Relaxed structures: P-62m CaAgP(10-10) on F-43m CuI(111)A

2 cells of CaAgP(10-10) on 4 of CuI(111)A, with [1-21-3] along [10-1]; the film is strained by +4.7% and +1.4% in the plane and −1.8% along its normal. The learned potential PET-MAD placed the film on the substrate, for up to three pairs of terminations. DFT then relaxed up to 6 Å on each side of the interface, with the rest of the substrate held and the rest of the film rigid, and the same atoms of each slab alone.

The interface (24 Ag, 24 Ca, 28 Cu, 28 I and 24 P atoms), relaxed in r2SCAN+rVV10:
128
Lattice="8.4643 0 0 -4.2321 7.3303 0 0 0 60.48" pbc="T T F"
I 0.008 2.386 7.275
I 4.242 2.436 7.317
I -2.156 6.129 7.287
I 2.171 6.13 7.289
Cu 4.243 0.012 8.187
Cu 2.15 3.647 8.191
Cu 6.337 3.645 8.194
Cu 0.01 0.001 8.317
Cu 0.01 4.877 8.256
I 4.23 0.011 10.827
I 2.123 3.66 10.826
I 6.338 3.66 10.826
I -0.001 0.001 10.873
Cu 2.116 1.222 11.671
Cu 6.348 1.222 11.671
Cu 0 4.887 11.671
Cu 4.232 4.887 11.671
I 2.116 1.222 14.263
I 6.348 1.222 14.263
I 0 4.887 14.263
I 4.232 4.887 14.263
Cu 0 2.443 15.127
Cu 4.232 2.443 15.127
Cu -2.116 6.109 15.127
Cu 2.116 6.109 15.127
I 0 2.443 17.718
I 4.232 2.443 17.718
I -2.116 6.109 17.718
I 2.116 6.109 17.718
Cu 0 0 18.582
Cu 4.232 0 18.582
Cu -2.116 3.665 18.582
Cu 2.116 3.665 18.582
I 0 0 21.174
I 4.232 0 21.174
I -2.116 3.665 21.174
I 2.116 3.665 21.174
Cu 2.116 1.222 22.038
Cu 6.348 1.222 22.038
Cu 0 4.887 22.038
Cu 4.232 4.887 22.038
I 6.278 1.263 24.601
I -0.056 4.919 24.59
I 2.194 1.197 24.659
I 4.293 4.834 24.658
Cu 0.022 2.43 25.185
Cu 2.137 6.096 25.186
Cu -2.133 6.119 25.635
Cu 4.219 2.453 25.768
I 0.051 2.393 27.776
I 2.192 6.104 27.777
I -1.99 6.043 28.302
I 4.341 2.387 28.425
Cu 0.267 4.741 29.094
Ca 1.947 1.321 30.19
Ca 4.068 4.994 30.19
Cu -0.566 2.691 30.336
Cu 1.626 6.486 30.336
P 7.574 0.521 31.083
P 1.174 4.216 31.135
Ag 5.351 1.808 31.53
Ag -1.034 5.494 31.582
P 3.299 0.559 32.845
P 5.405 4.205 32.845
Ag 2.837 3.261 32.947
Ag -3.536 6.94 32.905
Ca -0.406 2.67 33.099
Ca 1.725 6.362 33.099
Ag 5.138 1.934 34.482
Ag -1.232 5.611 34.486
P 7.58 0.521 35.035
P 1.233 4.185 35.014
Ca 2.033 1.277 35.426
Ca 4.15 4.944 35.426
Ca -1.14 3.116 36.494
Ca 0.976 6.781 36.494
P 4.41 2.344 36.969
P -1.938 6.009 36.969
Ag 8.364 0.067 37.462
Ag 2.016 3.732 37.462
Ca 2.78 0.836 38.954
Ag 5.981 1.442 38.95
P 0.199 2.339 38.952
Ca 4.896 4.501 38.954
Ag -0.368 5.107 38.95
P 2.315 6.004 38.952
Ag 8.363 0.07 40.44
Ag 2.015 3.736 40.44
P 4.412 2.347 40.937
P -1.936 6.012 40.937
Ca -1.139 3.114 41.411
Ca 0.977 6.779 41.411
Ca 2.034 1.283 42.448
Ca 4.15 4.949 42.448
P 7.584 0.511 42.923
P 1.236 4.176 42.923
Ag 5.19 1.9 43.417
Ag -1.158 5.565 43.417
P 3.373 0.507 44.906
Ca -0.394 2.669 44.909
Ag 2.806 3.274 44.905
P 5.489 4.172 44.906
Ca 1.722 6.334 44.909
Ag -3.542 6.939 44.905
Ag 5.189 1.903 46.394
Ag -1.159 5.568 46.394
P 7.586 0.514 46.892
P 1.238 4.179 46.892
Ca 2.035 1.282 47.366
Ca 4.151 4.947 47.366
Ca -1.14 3.116 48.403
Ca 0.976 6.781 48.403
P 4.413 2.348 48.838
P -1.935 6.013 48.838
Ag 8.338 0.087 49.333
Ag 1.99 3.752 49.333
Ag 6.005 1.436 50.813
Ag -0.343 5.101 50.813
Ca 2.806 0.833 50.871
Ca 4.922 4.498 50.871
P 0.19 2.347 50.969
P 2.305 6.012 50.969
Ag 2.301 3.568 52.169
Ag -4.047 7.233 52.169
P 4.487 2.306 52.791
P -1.862 5.971 52.791
Ca -1.414 3.27 53.236
Ca 0.702 6.935 53.236

The strained slab of P-62m CaAgP(10-10) alone (24 Ag, 24 Ca and 24 P atoms), relaxed in r2SCAN+rVV10:
72
Lattice="8.4643 0 0 -4.2321 7.3303 0 0 0 35.84" pbc="T T F"
Ca 1.742 1.449 6.608
Ca 3.858 5.114 6.608
P 7.647 0.483 7.057
P 1.299 4.148 7.057
Ag 5.44 1.755 7.688
Ag -0.905 5.425 7.688
P 3.333 0.53 8.865
P 5.449 4.195 8.866
Ca -0.404 2.688 8.966
Ag 2.788 3.291 9.03
Ca 1.714 6.353 8.968
Ag -3.56 6.955 9.029
Ag 5.126 1.941 10.514
Ag -1.222 5.603 10.514
P 7.56 0.534 11.009
P 1.212 4.199 11.009
Ca 2.01 1.293 11.43
Ca 4.125 4.958 11.43
Ca -1.156 3.126 12.483
Ca 0.961 6.791 12.483
P 4.394 2.354 12.958
P -1.954 6.019 12.958
Ag 8.348 0.077 13.451
Ag 2 3.743 13.451
Ca 2.764 0.846 14.943
Ag 5.965 1.452 14.939
P 0.183 2.349 14.941
Ca 4.88 4.511 14.943
Ag -0.384 5.117 14.939
P 2.299 6.015 14.941
Ag 8.347 0.081 16.429
Ag 1.999 3.746 16.429
P 4.396 2.357 16.926
P -1.952 6.022 16.926
Ca -1.155 3.124 17.4
Ca 0.961 6.79 17.4
Ca 2.018 1.294 18.437
Ca 4.135 4.959 18.437
P 7.568 0.521 18.912
P 1.22 4.186 18.912
Ag 5.174 1.91 19.406
Ag -1.174 5.575 19.406
P 3.357 0.517 20.895
Ca -0.41 2.679 20.897
Ag 2.791 3.284 20.894
P 5.473 4.182 20.895
Ca 1.706 6.344 20.897
Ag -3.558 6.95 20.894
Ag 5.173 1.913 22.383
Ag -1.175 5.578 22.383
P 7.57 0.524 22.881
P 1.222 4.189 22.881
Ca 2.019 1.292 23.355
Ca 4.135 4.957 23.355
Ca -1.156 3.126 24.392
Ca 0.961 6.791 24.392
P 4.397 2.358 24.827
P -1.951 6.023 24.827
Ag 8.323 0.097 25.321
Ag 1.974 3.762 25.321
Ag 5.989 1.447 26.802
Ag -0.359 5.112 26.802
Ca 2.79 0.843 26.86
Ca 4.906 4.508 26.86
P 0.174 2.357 26.958
P 2.29 6.022 26.958
Ag 2.285 3.578 28.158
Ag -4.063 7.243 28.158
P 4.471 2.316 28.78
P -1.877 5.981 28.78
Ca -1.43 3.28 29.224
Ca 0.686 6.945 29.224

The interface (24 Ag, 24 Ca, 28 Cu, 28 I and 24 P atoms), relaxed in r2SCAN+rVV10:
128
Lattice="8.4643 0 0 -4.2321 7.3303 0 0 0 60.48" pbc="T T F"
I 0.008 2.386 7.474
I 4.242 2.436 7.515
I -2.156 6.129 7.485
I 2.171 6.13 7.487
Cu 4.243 0.012 8.386
Cu 2.15 3.647 8.389
Cu 6.337 3.645 8.392
Cu 0.01 0.001 8.515
Cu 0.01 4.877 8.455
I 4.23 0.011 11.026
I 2.123 3.66 11.024
I 6.338 3.66 11.025
I -0.001 0.001 11.071
Cu 2.116 1.222 11.87
Cu 6.348 1.222 11.87
Cu 0 4.887 11.87
Cu 4.232 4.887 11.87
I 2.116 1.222 14.461
I 6.348 1.222 14.461
I 0 4.887 14.461
I 4.232 4.887 14.461
Cu 0 2.443 15.325
Cu 4.232 2.443 15.325
Cu -2.116 6.109 15.325
Cu 2.116 6.109 15.325
I 0 2.443 17.917
I 4.232 2.443 17.917
I -2.116 6.109 17.917
I 2.116 6.109 17.917
Cu 0 0 18.781
Cu 4.232 0 18.781
Cu -2.116 3.665 18.781
Cu 2.116 3.665 18.781
I 0 0 21.372
I 4.232 0 21.372
I -2.116 3.665 21.372
I 2.116 3.665 21.372
Cu 2.116 1.222 22.236
Cu 6.348 1.222 22.236
Cu 0 4.887 22.236
Cu 4.232 4.887 22.236
I 2.157 1.241 24.836
I 6.361 1.229 24.803
I 0.012 4.894 24.839
I 4.248 4.891 24.803
Cu 0.009 2.435 25.67
Cu 4.284 2.467 25.712
Cu -2.116 6.11 25.682
Cu 2.145 6.118 25.654
I 2.257 6.197 28.233
I 0.105 2.34 28.254
I 4.338 2.507 28.312
I -2.153 6.237 28.264
Cu -1.901 3.777 28.664
Cu 1.974 3.875 29.304
Cu 0.099 7.238 29.262
Ca 6.552 1.257 30.971
Ca 4.4 4.971 30.972
Ag -0.57 4.502 31.227
Ag 1.597 0.869 31.405
P -0.146 7.189 31.439
P 1.976 3.52 31.459
Ag 3.826 2.142 32.638
Ag 1.625 5.775 32.661
P 6.115 3.483 32.889
P 3.987 7.14 32.929
Ca 0.513 2.709 33.636
Ca -1.579 6.344 33.629
Ca 5.822 0.859 34.535
Ca 3.697 4.532 34.53
P 2.941 1.641 35.1
P 0.814 5.301 35.121
Ag 0.504 0.235 35.559
Ag -1.619 3.902 35.577
P 7.178 1.653 37.042
Ag 4.498 2.546 37.04
Ca 1.307 3.137 37.044
P 5.062 5.318 37.042
Ag 2.382 6.211 37.04
Ca -0.809 6.802 37.044
Ag 0.529 0.259 38.53
Ag -1.587 3.924 38.53
P 2.93 1.64 39.027
P 0.814 5.305 39.027
Ca 5.838 0.881 39.501
Ca 3.722 4.547 39.501
Ca 0.546 2.715 40.538
Ca -1.57 6.38 40.538
P 6.106 3.47 41.013
P 3.99 7.135 41.013
Ag 3.706 2.091 41.507
Ag 1.59 5.756 41.507
Ag 1.324 0.714 42.995
Ca 6.597 1.304 42.998
P 1.888 3.485 42.996
Ag -0.792 4.379 42.995
Ca 4.481 4.969 42.998
P -0.228 7.151 42.996
Ag 3.703 2.091 44.484
Ag 1.587 5.756 44.484
P 6.104 3.473 44.982
P 3.988 7.138 44.982
Ca 0.548 2.714 45.456
Ca -1.568 6.379 45.456
Ca 5.837 0.882 46.493
Ca 3.72 4.547 46.493
P 2.932 1.637 46.968
P 0.816 5.302 46.968
Ag 0.532 0.258 47.461
Ag -1.584 3.923 47.461
P 7.21 1.671 48.86
Ag 4.487 2.543 48.935
P 5.094 5.336 48.86
Ag 2.37 6.208 48.935
Ca 1.301 3.142 48.979
Ca -0.815 6.807 48.979
Ag 0.554 0.27 50.385
Ag -1.562 3.935 50.385
P 2.89 1.613 50.976
P 0.774 5.278 50.976
Ca 6.022 0.983 51.329
Ca 3.906 4.648 51.329
Ca 0.442 2.647 52.58
Ca -1.675 6.312 52.58
P 6.22 3.539 52.851
P 4.104 7.204 52.851
Ag 4.086 2.31 53.057
Ag 1.97 5.976 53.057

The strained slab of P-62m CaAgP(10-10) alone (24 Ag, 24 Ca and 24 P atoms), relaxed in r2SCAN+rVV10:
72
Lattice="8.4643 0 0 -4.2321 7.3303 0 0 0 35.84" pbc="T T F"
Ca 6.522 1.268 6.953
P 1.977 3.526 6.997
Ca 4.405 4.932 6.953
P -0.139 7.192 6.997
Ag 1.625 0.885 7.125
Ag -0.491 4.551 7.125
Ag 3.779 2.125 8.414
Ag 1.663 5.79 8.413
P 6.12 3.479 8.758
P 4.004 7.144 8.758
Ca 0.616 2.743 9.369
Ca -1.5 6.409 9.369
Ca 5.842 0.874 10.381
Ca 3.726 4.539 10.381
P 2.956 1.645 10.909
P 0.84 5.31 10.909
Ag 0.556 0.265 11.36
Ag -1.559 3.931 11.361
P 7.202 1.662 12.848
Ag 4.522 2.556 12.847
P 5.086 5.328 12.848
Ag 2.406 6.221 12.847
Ca 1.33 3.146 12.85
Ca -0.786 6.811 12.85
Ag 0.553 0.268 14.336
Ag -1.563 3.933 14.336
P 2.954 1.65 14.834
P 0.838 5.315 14.834
Ca 5.862 0.891 15.307
Ca 3.746 4.556 15.307
Ca 0.57 2.724 16.345
Ca -1.546 6.389 16.345
P 6.13 3.479 16.82
P 4.014 7.144 16.82
Ag 3.73 2.1 17.313
Ag 1.614 5.765 17.313
Ag 1.348 0.723 18.801
Ca 6.62 1.314 18.805
P 1.912 3.495 18.803
Ag -0.768 4.388 18.801
Ca 4.504 4.979 18.805
P -0.204 7.16 18.803
Ag 3.727 2.101 20.291
Ag 1.611 5.766 20.291
P 6.128 3.482 20.788
P 4.012 7.147 20.788
Ca 0.572 2.724 21.262
Ca -1.544 6.389 21.262
Ca 5.86 0.892 22.299
Ca 3.744 4.557 22.299
P 2.956 1.646 22.774
P 0.84 5.312 22.774
Ag 0.556 0.268 23.268
Ag -1.56 3.933 23.268
P 7.234 1.681 24.667
Ag 4.51 2.553 24.741
P 5.118 5.346 24.667
Ag 2.394 6.218 24.741
Ca 1.325 3.152 24.785
Ca -0.791 6.817 24.785
Ag 0.578 0.28 26.192
Ag -1.538 3.945 26.192
P 2.914 1.623 26.782
P 0.798 5.288 26.782
Ca 6.046 0.993 27.135
Ca 3.93 4.658 27.135
Ca 0.465 2.656 28.387
Ca -1.651 6.321 28.387
P 6.244 3.549 28.657
P 4.128 7.214 28.657
Ag 4.11 2.32 28.863
Ag 1.994 5.985 28.863

The interface (24 Ag, 24 Ca, 28 Cu, 28 I and 24 P atoms), relaxed in r2SCAN+rVV10:
128
Lattice="8.4643 0 0 -4.2321 7.3303 0 0 0 60.48" pbc="T T F"
I 0.008 2.386 7.505
I 4.242 2.436 7.547
I -2.156 6.129 7.517
I 2.171 6.13 7.519
Cu 4.243 0.012 8.417
Cu 2.15 3.647 8.421
Cu 6.337 3.645 8.424
Cu 0.01 0.001 8.547
Cu 0.01 4.877 8.486
I -0.001 0.001 11.102
I 4.23 0.011 11.057
I 2.123 3.66 11.055
I 6.338 3.66 11.056
Cu 2.116 1.222 11.901
Cu 6.348 1.222 11.901
Cu 0 4.887 11.901
Cu 4.232 4.887 11.901
I 2.116 1.222 14.493
I 6.348 1.222 14.493
I 0 4.887 14.493
I 4.232 4.887 14.493
Cu 0 2.443 15.357
Cu 4.232 2.443 15.357
Cu -2.116 6.109 15.357
Cu 2.116 6.109 15.357
I 0 2.443 17.948
I 4.232 2.443 17.948
I -2.116 6.109 17.948
I 2.116 6.109 17.948
Cu 0 0 18.812
Cu 4.232 0 18.812
Cu -2.116 3.665 18.812
Cu 2.116 3.665 18.812
I 0 0 21.404
I 4.232 0 21.404
I -2.116 3.665 21.404
I 2.116 3.665 21.404
Cu 2.116 1.222 22.268
Cu 6.348 1.222 22.268
Cu 0 4.887 22.268
Cu 4.232 4.887 22.268
I 2.11 1.201 24.838
I 4.235 4.883 24.838
I 6.39 1.186 24.874
I 0.031 4.858 24.871
Cu 4.25 2.42 25.615
Cu -2.081 6.074 25.701
Cu 0.032 2.426 25.764
Cu 2.138 6.073 25.765
I 4.267 2.4 28.169
I -2.212 6.141 28.221
I -0.091 2.455 28.423
I 2.046 6.151 28.425
Cu 2.162 3.617 28.983
Cu -2.157 3.759 29.405
Cu -0.121 7.278 29.406
Ag 1.331 1.8 30.895
Ag 3.313 5.235 30.898
P 3.417 0.464 31.445
P 5.512 4.096 31.445
Ca 6.228 1.262 31.49
Ca -0.114 4.923 31.5
Ca -3.11 6.654 32.795
Ca 3.262 2.973 32.86
P 0.215 2.283 33.15
P 2.336 5.958 33.151
Ag -2.049 3.604 33.77
Ag 0.061 7.257 33.771
Ca 7.077 0.771 35.17
Ag 1.777 1.365 35.22
Ca 0.73 4.435 35.171
Ag 3.912 5.063 35.22
P 4.519 2.249 35.283
P -1.845 5.923 35.258
Ag 6.312 3.659 36.694
Ag -0.036 7.324 36.694
P 0.245 2.27 37.192
P 2.361 5.935 37.192
Ca 3.158 3.038 37.666
Ca -3.191 6.703 37.666
Ca 6.332 1.207 38.703
Ca -0.017 4.872 38.703
P 3.417 0.434 39.178
P 5.533 4.1 39.178
Ag 1.023 1.823 39.671
Ag 3.139 5.488 39.671
P 7.67 0.43 41.161
Ca 3.903 2.592 41.163
Ag -1.361 3.198 41.16
P 1.322 4.095 41.161
Ca -2.445 6.257 41.163
Ag 0.755 6.863 41.16
Ag 1.022 1.826 42.649
Ag 3.138 5.492 42.649
P 3.419 0.438 43.147
P 5.535 4.103 43.147
Ca 6.332 1.205 43.62
Ca -0.016 4.87 43.62
Ca 3.157 3.039 44.658
Ca -3.191 6.705 44.658
P 0.243 2.267 45.133
P 2.359 5.932 45.133
Ag 6.313 3.656 45.626
Ag -0.035 7.321 45.626
Ca 7.077 0.759 47.118
Ag 1.813 1.365 47.114
P 4.496 2.263 47.116
Ca 0.729 4.425 47.118
Ag 3.929 5.03 47.114
P -1.852 5.928 47.116
Ag 6.312 3.659 48.604
Ag -0.036 7.324 48.604
P 0.247 2.262 49.058
P 2.363 5.927 49.058
Ca 3.128 3.048 49.567
Ca -3.22 6.713 49.567
Ca 6.37 1.176 50.572
Ca 0.021 4.841 50.572
P 3.419 0.435 51.211
P 5.535 4.1 51.211
Ag 1.051 1.806 51.549
Ag 3.167 5.471 51.549
Ag -1.111 3.056 52.845
Ag 1.005 6.721 52.845
P 7.701 0.411 52.971
Ca 3.789 2.666 52.995
P 1.353 4.076 52.971
Ca -2.559 6.331 52.995

The strained slab of P-62m CaAgP(10-10) alone (24 Ag, 24 Ca and 24 P atoms), relaxed in r2SCAN+rVV10:
72
Lattice="8.4643 0 0 -4.2321 7.3303 0 0 0 35.84" pbc="T T F"
Ag 1.379 1.618 6.949
Ag 3.495 5.284 6.948
P 3.512 0.386 7.197
P 5.628 4.051 7.197
Ca 6.214 1.27 7.429
Ca -0.135 4.935 7.43
Ca 3.333 2.934 8.691
Ca -3.015 6.598 8.691
P 0.204 2.296 9.032
P 2.321 5.961 9.032
Ag 6.368 3.625 9.634
Ag 0.021 7.29 9.633
Ca 7.083 0.768 11.045
Ca 0.735 4.433 11.045
Ag 1.79 1.384 11.101
Ag 3.906 5.049 11.101
P 4.524 2.245 11.153
P -1.824 5.911 11.153
Ag 6.313 3.658 12.567
Ag -0.036 7.323 12.567
P 0.246 2.269 13.065
P 2.362 5.935 13.065
Ca 3.158 3.037 13.539
Ca -3.19 6.702 13.539
Ca 6.332 1.206 14.576
Ca -0.016 4.871 14.576
P 3.418 0.434 15.051
P 5.534 4.099 15.051
Ag 1.024 1.822 15.544
Ag 3.14 5.487 15.544
P 7.671 0.429 17.034
Ca 3.904 2.591 17.036
Ag -1.36 3.197 17.033
P 1.322 4.095 17.034
Ca -2.445 6.256 17.036
Ag 0.756 6.862 17.033
Ag 1.022 1.826 18.522
Ag 3.139 5.491 18.522
P 3.42 0.437 19.02
P 5.536 4.102 19.02
Ca 6.333 1.204 19.493
Ca -0.016 4.87 19.493
Ca 3.158 3.039 20.531
Ca -3.19 6.704 20.531
P 0.244 2.266 21.006
P 2.36 5.931 21.006
Ag 6.314 3.655 21.499
Ag -0.035 7.32 21.499
Ca 7.078 0.759 22.991
Ag 1.814 1.364 22.987
P 4.497 2.262 22.988
Ca 0.73 4.424 22.991
Ag 3.93 5.029 22.987
P -1.852 5.927 22.988
Ag 6.313 3.658 24.477
Ag -0.036 7.323 24.477
P 0.248 2.261 24.931
P 2.364 5.926 24.931
Ca 3.129 3.047 25.44
Ca -3.219 6.713 25.44
Ca 6.37 1.175 26.445
Ca 0.022 4.84 26.445
P 3.42 0.434 27.084
P 5.536 4.099 27.084
Ag 1.052 1.805 27.422
Ag 3.168 5.47 27.422
Ag -1.11 3.055 28.718
Ag 1.006 6.72 28.718
P 7.702 0.41 28.844
P 1.354 4.075 28.844
Ca 3.79 2.666 28.867
Ca -2.558 6.331 28.867
